Relaxed structures from a DFT study of these cases:
- an O vacancy with added S near the interface of amorphous Al2O3 on amorphous InGa3Zn2O8
- an O vacancy near the interface of amorphous Al2O3 on amorphous InGa3Zn2O8

They can include metastable forms and reference structures, such as a clean host or a free molecule. Learned potentials proposed many of the starting structures, and made any amorphous part.

A periodic cell (Al52Ga30In10O157SZn20, charge +3, net moment 1 μB), relaxed in r2SCAN:
270
Lattice="11 0 0 0 11 0 0 0 25.3497" pbc="T T T"
O 7.861 9.361 0.213
Ga 8.313 3.913 0.279
O 0.292 9.912 0.304
In 2.544 3.874 0.372
Zn 7.515 0.303 0.63
O 5.572 7.152 0.61
Zn 3.636 0.657 0.692
Ga 5.534 5.213 0.942
Ga 9.585 9.101 0.928
Ga 3.43 7.31 1.018
O 8.925 5.495 1.096
O 5.832 3.199 1.181
O 3.675 5.434 1.157
O 1.515 7.721 1.218
In 10.973 6.2 1.25
O 8.983 2.845 1.633
O 3.018 2.297 1.655
Zn 10.933 2.896 1.706
O 3.283 10.09 1.727
O 0.382 1.018 1.784
Zn 1.439 9.677 1.929
O 6.243 0.376 2.12
O 8.976 10.571 2.106
O 9.845 7.796 2.33
O 0.72 4.508 2.363
Ga 5.998 2.103 2.611
Zn 8.277 6.405 2.721
O 5.993 5.509 2.78
O 3.935 7.8 2.774
O 7.229 8.005 3.037
Ga 10.267 0.401 3.132
Zn 8.664 3.659 3.309
Ga 5.614 7.278 3.341
Ga 2.776 2.046 3.431
Ga 3.846 9.903 3.445
In 7.262 10.025 3.374
O 0.333 9.84 3.597
O 4.606 2.562 3.86
Zn 4.726 4.594 3.874
O 0.934 6.772 3.933
O 7.212 2.453 3.964
Ga 10.664 8.09 3.97
O 2.842 0.385 4.108
Ga 1.232 4.874 4.088
O 9.941 1.863 4.267
O 8.685 5.264 4.291
Zn 2.786 7.193 4.332
O 5.426 9.843 4.362
O 1.712 2.985 4.569
O 3.086 5.253 4.715
O 8.546 10.709 4.907
O 2.982 8.969 5.026
Zn 1.589 10.363 5.077
Ga 8.243 1.538 5.223
O 5.192 7.26 5.164
Ga 5.417 2.475 5.57
O 5.826 4.293 5.616
O 9.968 8.019 5.657
Zn 10.692 2.911 5.771
O 0.469 4.721 5.83
Ga 4.71 8.94 5.939
In 7.728 5.046 6.158
O 6.632 1.291 6.294
Zn 4.709 5.898 6.378
O 8.736 2.921 6.476
In 2.382 3.907 6.519
Zn 10.625 6.298 6.592
In 8.911 9.54 6.607
O 0.466 10.409 6.598
O 3.97 2.494 6.757
O 6.879 9.127 7.034
O 4.516 10.552 6.962
O 0.846 2.472 7.424
O 1.163 7.122 7.439
O 9.078 5.714 7.539
Ga 6.295 10.841 7.538
Zn 1.55 0.643 7.6
Ga 0.727 8.84 7.605
O 6.216 5.986 7.654
O 4.133 8.087 7.696
O 3.532 5.175 7.779
O 8.456 0.19 8.06
In 7.797 2.316 8.31
Ga 4.334 1.961 8.475
O 10.002 9.01 8.464
Zn 2.738 6.845 8.619
Ga 3.772 9.815 8.551
In 6.117 7.84 8.659
O 1.942 9.557 8.747
O 6.005 1.259 8.831
O 3.025 0.776 8.885
Ga 5.217 4.903 8.951
Ga 0.061 2.598 9.105
O 6.899 4.034 9.237
Zn 8.553 5.146 9.301
O 5.451 9.749 9.443
O 9.352 3.037 9.601
Ga 9.442 10.696 9.64
O 10.994 0.787 9.686
O 4.209 3.352 9.677
O 7.816 7.486 9.84
O 4.782 6.502 9.928
Ga 9.636 7.837 9.857
O 1.161 3.719 10.047
Zn 1.69 10.947 10.231
O 9.927 6.136 10.424
O 1.803 7.002 10.44
Zn 6.2 0.141 10.56
O 8.134 0.509 10.764
Ga 2.78 3.156 10.814
O 9.994 9.348 10.999
In 0.704 5.409 11.211
O 2.852 9.747 11.191
O 2.231 1.527 11.522
In 9.032 2.157 11.617
Ga 4.729 6.772 11.742
Zn 7.71 7.071 11.704
Ga 2.095 8.231 11.77
O 2.918 4.55 11.968
O 5.211 0.863 12.074
S 5.756 4.649 12.084
O 7.296 5.077 12.192
O 6.031 7.983 12.212
Zn 3.577 0.003 12.426
O 9.802 3.935 12.419
O 3.411 7.429 12.854
Ga 9.994 9.161 12.875
O 10.242 1.06 13.043
Ga 1.095 1.26 12.961
O 0.653 8.218 13.006
O 8.489 8.128 13.132
O 7.552 2.547 13.165
O 0.585 5.511 13.322
Ga 6.272 1.261 13.484
Al 8.303 4.17 13.592
O 2.007 10.839 13.622
Zn 3.473 4.411 13.695
Ga 6.809 8.762 13.722
Al 10.964 3.975 13.888
O 1.232 2.747 13.989
O 6.689 10.548 14.176
Al 0.759 6.964 14.261
O 4.622 5.779 14.504
O 9.93 9.964 14.556
O 7.768 5.602 14.659
Al 3.837 7.425 14.665
O 9.502 3.682 14.81
Ga 9.749 0.783 14.904
O 6.01 7.737 15.088
O 3.537 9.16 15.1
O 5.555 1.621 15.194
O 2.244 6.614 15.155
Al 2.242 10.403 15.317
Al 6.116 5.875 15.433
O 10.476 7.214 15.407
O 3.244 3.651 15.488
Al 1.492 2.493 15.849
Al 8.85 6.541 15.838
O 0.719 4.25 15.893
Al 6.488 0.246 15.989
O 8.272 0.55 16.002
O 2.466 1.033 15.985
Al 2.276 5.099 16.049
Al 10.173 8.927 16.055
O 0.864 9.598 16.12
O 10.744 1.815 16.152
Al 4.786 2.918 16.18
O 8.468 8.293 16.18
O 5.954 4.246 16.318
Al 9.943 3.593 16.542
O 5.824 9.759 16.626
Al 6.799 8.255 16.785
Al 4.207 9.175 16.788
O 9.172 5.222 16.984
O 6.961 6.393 17.042
O 4.173 7.462 17.037
O 8.278 2.98 17.093
Al 7.435 4.5 17.329
O 3.03 10.203 17.476
Al 8.209 1.359 17.596
O 4.356 2.166 17.673
O 2.628 5.248 17.714
O 6.564 0.879 17.841
O 1.693 2.596 17.782
Al 2.846 1.073 17.892
Al 1.325 9.595 17.858
Al 3.018 6.902 18.243
O 10.389 9.104 18.151
O 10.498 3.478 18.315
O 1.589 7.924 18.299
Al 0.102 1.778 18.519
Al 1.294 4.287 18.546
O 6.964 8.444 18.534
O 1.093 0.216 18.57
O 9.528 0.823 18.587
O 0.271 5.735 18.65
Al 9.601 5.088 18.99
Al 7.394 6.772 19.012
Al 10.91 7.43 19.032
Al 5.324 1.548 19.096
O 7.622 4.829 19.068
O 9.141 6.885 19.137
Al 9.609 10.221 19.375
O 3.596 0.87 19.574
O 4.714 9.189 19.608
Al 6.449 9.681 19.743
O 3.557 6.695 19.877
O 6.161 2.829 20.125
O 6.055 6.381 20.121
O 0.626 1.88 20.243
O 1.986 4.206 20.201
O 8.134 10.051 20.229
O 5.948 0.369 20.372
Al 1.097 0.144 20.491
Al 6.248 4.618 20.543
O 2.177 9.716 20.549
Al 3.854 10.404 20.6
O 9.912 4.731 20.704
Al 4.934 7.706 20.688
O 0.306 7.47 20.756
O 10.574 10.309 20.808
Al 3.049 5.427 20.957
Al 1.401 2.957 21.336
O 4.501 4.506 21.383
O 6.402 8.687 21.36
Al 6.76 1.653 21.488
Al 0.168 5.797 21.617
Al 1.823 8.147 21.593
O 8.42 2.347 21.942
O 3.67 8.237 21.913
Al 7.784 9.608 21.931
O 7.311 4.854 22.024
O 1.913 6.226 22.034
Al 8.98 4.192 22.119
O 1.139 0.412 22.276
O 2.806 2.405 22.285
O 0.486 3.932 22.438
O 4.054 10.931 22.386
Al 4.279 3.3 22.644
Al 10.748 10.211 22.636
O 7.122 0.102 22.717
O 5.758 2.373 22.809
O 9.232 9.059 22.771
O 9.892 5.95 22.874
Al 2.624 0.775 23.049
O 0.937 8.859 23.073
O 5.118 6.433 23.208
Al 6.665 5.765 23.406
Al 4.28 7.902 23.51
Al 5.482 10.813 23.476
Al 8.803 1.733 23.575
Al 9.351 7.451 23.578
O 10.106 0.555 23.912
O 9.335 3.582 23.956
O 7.654 7.13 23.984
Al 0.098 3.983 24.113
O 5.5 9.131 24.056
O 4.165 3.482 24.397
O 2.198 0.53 24.704
Al 5.79 2.567 24.743
O 2.967 7.999 24.662
O 6.703 4.596 24.791
Al 1.145 8.403 24.816
O 5.184 0.84 24.878
O 7.592 1.924 24.865
O 0.977 5.184 25.018
O 10.357 7.714 25.01
Al 6.659 8.193 25.039
O 0.624 2.619 25.115
Al 0.504 0.763 25.27

A periodic cell (Al52Ga30In10O157SZn20, charge +2), relaxed in r2SCAN:
270
Lattice="11 0 0 0 11 0 0 0 25.3497" pbc="T T T"
O 7.855 9.356 0.21
Ga 8.322 3.908 0.273
O 0.288 9.894 0.295
In 2.536 3.864 0.402
O 5.565 7.154 0.618
Zn 7.508 0.292 0.655
Zn 3.631 0.634 0.691
Ga 9.578 9.089 0.927
Ga 5.537 5.212 0.954
Ga 3.446 7.31 1.016
O 8.942 5.476 1.105
O 5.83 3.186 1.18
O 3.679 5.43 1.154
O 1.522 7.711 1.215
In 10.989 6.186 1.268
O 8.997 2.819 1.605
O 3.013 2.262 1.659
Zn 10.94 2.863 1.686
O 3.301 10.054 1.722
O 0.378 0.988 1.769
Zn 1.446 9.672 1.914
O 8.969 10.551 2.121
O 6.251 0.345 2.169
O 0.765 4.457 2.326
O 9.843 7.789 2.32
Ga 6.022 2.092 2.608
Zn 8.278 6.39 2.726
O 5.995 5.507 2.791
O 3.942 7.773 2.792
Ga 10.272 0.38 3.137
O 7.234 7.985 3.06
Zn 8.713 3.642 3.287
Ga 2.805 2.002 3.441
Ga 5.62 7.269 3.401
Ga 3.863 9.838 3.444
In 7.276 10 3.443
O 0.352 9.825 3.582
O 4.626 2.552 3.844
O 7.257 2.461 3.931
Zn 4.736 4.589 3.892
O 0.894 6.707 3.874
Ga 10.665 8.073 3.961
O 2.887 0.332 4.116
Ga 1.227 4.798 4.075
O 9.97 1.857 4.263
O 8.713 5.239 4.269
Zn 2.742 7.121 4.3
O 5.422 9.709 4.397
O 1.725 2.925 4.57
O 3.066 5.206 4.663
O 8.619 10.681 4.931
O 2.942 8.886 5.022
Zn 1.594 10.327 5.068
Ga 8.266 1.518 5.196
O 5.188 7.176 5.222
Ga 5.439 2.453 5.547
O 5.864 4.259 5.623
O 10.02 8.042 5.652
Zn 10.69 2.871 5.842
O 0.471 4.679 5.817
Ga 4.598 8.811 5.976
O 6.601 1.144 6.096
In 7.785 4.985 6.151
O 8.718 2.867 6.485
In 2.4 3.884 6.516
Zn 4.776 5.82 6.478
Zn 10.704 6.325 6.567
O 0.568 10.363 6.646
O 3.988 2.421 6.716
In 9.068 9.597 6.702
O 4.473 10.421 6.979
O 7.049 9.171 7.213
O 0.938 2.424 7.429
O 9.126 5.763 7.446
O 1.291 7.087 7.396
Ga 6.247 10.813 7.36
Zn 1.688 0.617 7.563
O 6.297 5.931 7.72
Ga 0.817 8.784 7.679
O 3.544 5.099 7.758
O 4.2 8.002 7.796
O 8.816 0.288 8.122
Ga 4.407 1.944 8.434
In 8.016 2.258 8.456
O 10.11 8.916 8.46
Zn 2.788 6.703 8.646
O 6.094 1.189 8.674
Ga 3.833 9.74 8.663
In 6.173 7.801 8.775
O 2.002 9.53 8.83
O 3.119 0.753 8.889
Ga 5.518 4.815 9.075
Ga 0.372 2.703 9.191
Zn 8.773 5.202 9.237
O 7.176 3.985 9.288
O 9.666 3.264 9.496
O 5.464 9.685 9.585
O 4.48 3.306 9.654
O 1.596 3.939 9.811
Ga 9.531 10.98 9.826
O 0.15 0.951 9.928
Ga 9.55 7.946 9.901
O 7.818 7.358 9.972
O 4.962 6.288 10.062
Zn 1.793 0.003 10.253
O 10.15 6.272 10.263
Zn 6.259 0.236 10.475
O 8.157 1.061 10.628
O 2.132 6.905 10.585
Ga 3.063 3.354 10.816
O 9.792 9.515 11.007
In 0.751 5.389 11.154
O 2.859 9.802 11.262
O 2.424 1.763 11.524
In 9.106 2.747 11.554
Ga 4.419 6.447 11.81
Zn 7.726 6.528 11.769
Ga 2.125 8.277 11.841
O 3.459 4.724 12.043
O 5.245 0.624 12.067
O 0.043 3.459 12.06
O 8.437 4.724 12.137
Zn 3.433 0.189 12.456
O 6.014 7.197 12.455
Ga 0.926 1.643 12.713
S 5.771 3.601 12.661
Ga 9.865 9.155 12.86
O 10.046 1.282 13.026
O 3.405 7.508 12.979
O 8.414 8.029 13.03
O 0.58 8.309 12.953
O 0.611 5.648 13.262
O 7.184 2.683 13.351
O 1.741 0.082 13.488
Ga 6.16 0.993 13.55
Ga 6.712 8.487 13.662
Zn 3.821 3.986 13.796
Al 0.215 4.052 13.838
Al 8.062 4.311 13.783
O 1.464 2.801 14.03
Al 0.673 7.071 14.249
O 6.68 10.327 14.197
O 9.826 10.002 14.496
O 9.584 3.877 14.55
Ga 9.752 0.836 14.818
O 7.529 5.678 14.754
Al 3.693 7.535 14.799
O 4.19 5.738 14.959
O 5.785 7.701 15.13
O 3.39 9.342 15.088
Al 2.023 10.519 15.128
O 5.528 1.452 15.254
O 2.055 6.849 15.267
O 10.326 7.326 15.324
O 3.277 3.5 15.606
Al 5.863 5.859 15.569
Al 1.573 2.534 15.842
O 0.81 4.336 15.813
Al 8.754 6.617 15.78
Al 2.516 5.211 15.885
O 8.291 0.537 15.974
O 2.406 0.979 16.036
O 10.729 1.93 16.017
Al 10.026 9.009 16.034
Al 6.53 0.168 16.051
O 0.74 9.701 16.085
Al 4.806 2.788 16.236
O 8.292 8.32 16.158
O 5.917 4.168 16.348
Al 9.992 3.685 16.381
O 5.736 9.778 16.695
Al 6.625 8.232 16.819
Al 4.07 9.337 16.756
O 8.304 3.031 16.868
O 9.128 5.285 16.882
O 4.05 7.619 17.005
O 6.786 6.377 17.122
Al 7.433 4.512 17.277
Al 8.235 1.448 17.514
O 2.632 5.322 17.622
O 4.33 2.077 17.724
O 2.966 10.222 17.674
O 6.609 0.94 17.836
O 1.667 2.616 17.786
Al 1.237 9.657 17.813
Al 2.788 1.057 17.945
O 10.277 9.163 18.11
O 10.465 3.539 18.211
Al 2.919 6.982 18.196
O 1.481 7.991 18.289
Al 1.309 4.36 18.429
Al 0.075 1.861 18.538
O 0.999 0.254 18.59
O 9.493 0.923 18.581
O 0.251 5.773 18.637
O 6.904 8.434 18.555
O 7.63 4.791 19.025
Al 9.591 5.091 18.959
Al 7.346 6.754 18.99
Al 10.842 7.467 19.013
Al 5.309 1.538 19.129
O 9.095 6.879 19.101
Al 9.572 10.305 19.357
O 3.524 0.907 19.667
O 4.69 9.214 19.651
O 3.525 6.729 19.814
Al 6.424 9.68 19.758
O 6.138 2.831 20.142
O 1.977 4.229 20.122
O 6.03 6.357 20.121
O 8.111 10.065 20.221
O 0.578 1.921 20.26
O 5.94 0.374 20.373
Al 1.066 0.174 20.492
Al 6.222 4.608 20.55
O 2.128 9.72 20.58
Al 3.795 10.404 20.618
O 9.89 4.726 20.676
O 0.244 7.495 20.744
Al 4.91 7.709 20.663
O 10.531 10.351 20.803
Al 3.028 5.448 20.89
Al 1.408 3.008 21.294
O 4.466 4.524 21.375
O 6.4 8.667 21.363
Al 6.745 1.652 21.5
Al 0.134 5.812 21.578
Al 1.788 8.149 21.575
O 8.406 2.345 21.947
O 3.651 8.206 21.905
Al 7.774 9.606 21.923
O 7.295 4.848 22.023
O 1.883 6.236 21.971
Al 8.973 4.196 22.107
O 1.118 0.419 22.281
O 2.782 2.429 22.282
O 0.485 3.962 22.413
O 4.032 10.928 22.401
Al 4.257 3.322 22.65
Al 10.732 10.211 22.627
O 7.097 0.095 22.711
O 5.738 2.384 22.813
O 9.861 5.952 22.843
O 9.219 9.059 22.769
Al 2.605 0.794 23.043
O 0.916 8.85 23.068
O 5.107 6.409 23.242
Al 6.662 5.759 23.413
Al 4.269 7.884 23.5
Al 5.465 10.8 23.48
Al 8.802 1.736 23.579
Al 9.343 7.449 23.573
O 10.093 0.546 23.916
O 9.342 3.58 23.947
O 7.647 7.125 23.988
Al 0.112 3.974 24.095
O 5.487 9.117 24.052
O 4.151 3.47 24.408
O 2.197 0.516 24.699
Al 5.78 2.557 24.745
O 2.959 7.987 24.655
O 6.709 4.595 24.801
Al 1.137 8.386 24.808
O 5.19 0.824 24.891
O 7.585 1.913 24.864
O 0.976 5.176 25.012
O 10.353 7.695 25.005
Al 6.649 8.189 25.039
O 0.63 2.603 25.092
Al 0.5 0.746 25.257

A periodic cell (Al52Ga30In10O157SZn20, charge +1, net moment 1 μB), relaxed in r2SCAN:
270
Lattice="11 0 0 0 11 0 0 0 25.3497" pbc="T T T"
Ga 8.361 3.906 0.232
O 7.86 9.383 0.22
O 0.283 9.906 0.285
In 2.514 3.892 0.438
Zn 7.55 0.339 0.718
Zn 3.621 0.654 0.689
O 5.593 7.184 0.715
Ga 9.578 9.09 0.922
Ga 5.533 5.227 0.976
Ga 3.436 7.332 1.016
O 5.786 3.192 1.21
O 3.675 5.458 1.168
O 8.941 5.462 1.159
O 1.51 7.721 1.201
In 10.977 6.188 1.258
O 8.971 2.817 1.612
O 2.993 2.272 1.669
Zn 10.912 2.87 1.69
O 3.291 10.075 1.727
O 0.361 0.991 1.763
Zn 1.437 9.683 1.905
O 8.961 10.551 2.134
O 6.244 0.348 2.179
O 0.78 4.456 2.32
O 9.84 7.793 2.318
Ga 5.994 2.091 2.626
O 5.976 5.496 2.821
Zn 8.28 6.391 2.764
O 3.909 7.791 2.804
Ga 10.274 0.372 3.135
O 7.231 7.976 3.111
Zn 8.656 3.659 3.276
Ga 2.783 1.997 3.447
Ga 5.598 7.269 3.376
Ga 3.834 9.833 3.456
In 7.256 9.995 3.453
O 0.345 9.815 3.584
O 4.601 2.54 3.868
O 7.234 2.452 3.945
Zn 4.721 4.579 3.921
O 0.901 6.702 3.871
Ga 10.665 8.061 3.962
O 2.85 0.327 4.121
Ga 1.231 4.796 4.081
O 9.944 1.83 4.256
O 8.684 5.224 4.31
Zn 2.742 7.122 4.343
O 5.399 9.726 4.402
O 1.705 2.926 4.566
O 3.057 5.199 4.712
O 8.582 10.661 4.95
O 2.927 8.896 5.05
Zn 1.573 10.332 5.095
Ga 8.246 1.501 5.202
O 5.139 7.179 5.202
Ga 5.41 2.441 5.574
O 5.841 4.246 5.648
O 9.967 7.976 5.632
Zn 10.676 2.848 5.789
O 0.458 4.661 5.819
Ga 4.603 8.815 5.989
O 6.585 1.147 6.128
In 7.758 4.961 6.201
O 8.706 2.835 6.493
Zn 4.744 5.833 6.467
In 2.355 3.858 6.565
Zn 10.659 6.281 6.579
O 0.476 10.297 6.623
O 3.959 2.424 6.739
In 9.023 9.529 6.69
O 4.479 10.413 6.996
O 6.99 9.109 7.183
O 1.284 7.042 7.349
O 0.856 2.35 7.359
Ga 6.263 10.783 7.378
O 9.126 5.675 7.51
Zn 1.547 0.535 7.651
O 6.25 5.951 7.718
Ga 0.788 8.727 7.651
O 3.561 5.079 7.802
O 4.169 7.988 7.816
O 8.678 0.2 8.111
Ga 4.366 1.893 8.445
In 7.926 2.218 8.433
O 10.085 8.84 8.446
O 6.044 1.148 8.693
Zn 2.754 6.705 8.67
Ga 3.804 9.732 8.663
In 6.148 7.774 8.819
O 1.959 9.53 8.778
O 3.072 0.715 8.894
Ga 5.367 4.794 9.018
Ga 0.185 2.632 9.089
O 7.032 3.947 9.193
Zn 8.649 5.157 9.299
O 9.507 3.158 9.55
O 1.401 3.873 9.632
O 5.428 9.651 9.609
O 0.089 0.837 9.739
O 4.385 3.251 9.686
Ga 9.462 10.883 9.796
O 7.85 7.308 9.919
Ga 9.604 7.857 9.906
O 4.893 6.237 10.107
Zn 1.731 10.928 10.271
O 10.049 6.166 10.425
Zn 6.216 0.182 10.486
O 1.896 6.978 10.463
Ga 2.833 3.252 10.646
O 8.102 0.909 10.662
O 9.857 9.451 10.995
In 0.777 5.311 11.187
O 2.879 9.752 11.248
O 2.276 1.655 11.432
In 9.011 2.603 11.643
Zn 7.949 6.545 11.789
Ga 2.207 8.178 11.808
O 2.753 4.567 11.919
Ga 4.766 6.388 11.926
O 5.163 0.895 11.981
O 10.922 3.391 12.117
O 8.216 4.644 12.124
O 6.222 7.466 12.243
Zn 3.451 0.169 12.408
Ga 0.883 1.585 12.697
O 3.53 7.392 12.913
Ga 9.995 9.193 12.869
O 10.107 1.066 12.976
S 5.462 4.383 13.027
O 0.698 8.33 13.01
O 8.605 7.992 13.088
Ga 6.286 1.243 13.319
O 0.444 5.653 13.295
O 7.679 2.397 13.41
O 1.8 0.086 13.481
Zn 3.242 3.701 13.53
Ga 6.874 8.509 13.597
Al 7.961 4.182 13.801
Al 0.138 4.044 13.866
O 6.733 10.391 13.896
O 1.452 2.781 14.002
Al 0.675 7.056 14.27
O 9.54 3.863 14.613
O 9.832 9.987 14.551
Al 3.746 7.531 14.742
Ga 9.689 0.831 14.793
O 7.605 5.671 14.753
O 5.863 7.715 15.027
O 3.424 9.338 15.035
O 5.589 1.468 15.103
O 4.24 5.787 15.062
Al 2.046 10.513 15.105
O 2.11 6.835 15.208
O 10.402 7.3 15.436
O 3.304 3.483 15.517
Al 5.942 5.849 15.529
Al 6.57 0.026 15.562
Al 1.568 2.539 15.849
O 0.854 4.314 15.8
Al 8.807 6.578 15.781
Al 2.599 5.207 15.852
O 8.211 0.497 15.99
O 2.421 0.987 16.014
O 10.707 1.912 15.988
Al 4.852 2.783 16.122
O 8.322 8.295 16.123
Al 10.07 8.99 16.072
O 0.793 9.698 16.086
O 5.965 4.154 16.32
Al 9.92 3.607 16.418
O 5.798 9.836 16.524
Al 6.642 8.242 16.75
Al 4.128 9.386 16.686
O 9.096 5.22 16.912
O 8.229 2.932 17.028
O 4.151 7.688 17.008
O 6.783 6.401 17.12
Al 7.415 4.485 17.333
Al 8.132 1.302 17.587
O 4.469 2.03 17.635
O 2.676 5.348 17.596
O 3.042 10.25 17.647
O 1.712 2.623 17.768
Al 1.31 9.677 17.8
Al 2.849 1.078 17.905
O 10.31 9.161 18.094
O 10.489 3.521 18.207
Al 2.997 7.016 18.16
O 1.537 8.003 18.246
O 6.663 0.634 18.285
Al 1.333 4.383 18.388
O 9.527 0.869 18.544
Al 0.093 1.847 18.537
O 6.943 8.555 18.473
O 1.057 0.266 18.583
O 0.254 5.778 18.589
Al 7.37 6.862 18.947
Al 9.594 5.11 18.957
Al 10.89 7.477 18.964
O 7.625 4.851 19.058
O 9.123 6.918 19.061
Al 5.281 1.608 19.2
Al 6.492 10.076 19.41
Al 9.591 10.276 19.361
O 3.559 0.992 19.642
O 4.833 9.384 19.657
O 3.584 6.822 19.787
O 6.115 2.949 20.119
O 2.008 4.284 20.093
O 6.074 6.474 20.097
O 8.092 10.109 20.22
O 0.618 1.94 20.252
Al 1.108 0.193 20.494
Al 6.254 4.734 20.541
O 5.862 0.502 20.595
O 2.229 9.789 20.582
O 9.899 4.742 20.673
O 0.307 7.537 20.683
Al 5.021 7.867 20.654
Al 3.905 10.522 20.666
O 10.575 10.345 20.78
Al 3.064 5.534 20.851
Al 1.423 3.069 21.273
O 4.486 4.615 21.386
Al 6.696 1.847 21.493
Al 1.845 8.192 21.549
Al 0.154 5.866 21.555
O 6.375 8.637 21.589
O 1.91 6.283 21.946
O 3.7 8.229 21.895
Al 7.735 9.609 21.897
O 8.374 2.373 21.974
O 7.298 4.905 22.035
Al 8.989 4.247 22.154
O 1.125 0.437 22.284
O 2.796 2.474 22.265
O 0.506 4.011 22.408
O 4.039 10.97 22.468
Al 10.742 10.206 22.61
Al 4.239 3.419 22.675
O 9.213 9.079 22.723
O 7.216 0.133 22.846
O 5.731 2.487 22.842
O 9.869 6.058 22.767
O 0.933 8.86 23.046
Al 2.601 0.846 23.06
O 5.09 6.4 23.398
Al 8.557 1.396 23.475
Al 6.664 5.777 23.456
Al 4.291 7.914 23.501
Al 5.487 10.815 23.527
Al 9.325 7.493 23.558
O 10.052 0.498 23.881
O 9.334 3.779 23.951
Al 0.099 3.981 24.089
O 7.658 7.127 24.051
O 5.464 9.153 24.143
O 4.115 3.504 24.433
O 2.176 0.555 24.708
O 2.962 8.012 24.65
Al 5.768 2.614 24.775
O 6.693 4.587 24.834
Al 1.137 8.395 24.792
O 5.185 0.878 24.898
O 7.593 1.934 24.872
O 0.975 5.182 25.01
O 10.348 7.714 24.991
O 0.578 2.605 25.09
Al 6.648 8.204 25.079
Al 0.467 0.759 25.243
